Relaxed structures from a DFT study of gaseous SiF2Br2; name: dibromodifluorosilane

They can include metastable forms and fragments. An ion may have rearranged or come apart. Learned potentials proposed many of the starting structures.

The neutral form of SiF2Br2 (2 Br, 2 F and 1 Si atoms, singlet), relaxed in ωB97X-D3(BJ):
5
pbc="F F F"
Si 0.1 0.038 -0.032
F 1.264 -0.803 -0.685
F 0.602 1.528 0.093
Br -0.326 -0.74 1.946
Br -1.639 -0.024 -1.323

The cation of SiF2Br2 (2 Br, 2 F and 1 Si atoms, charge +1, doublet), relaxed in ωB97X-D3(BJ):
5
pbc="F F F"
Si 0.29 0.099 -0.086
F 1.35 -0.837 -0.712
F 0.771 1.559 0.085
Br -0.697 -0.735 1.7
Br -1.714 -0.087 -0.987

The anion of SiF2Br2 (2 Br, 2 F and 1 Si atoms, charge -1, doublet), relaxed in ωB97X-D3(BJ):
5
pbc="F F F"
Si -0.2 -0.063 0.06
F 0.981 -0.962 -0.59
F 0.461 1.414 0.151
Br 0.2 -0.698 2.38
Br -1.443 0.31 -2.001
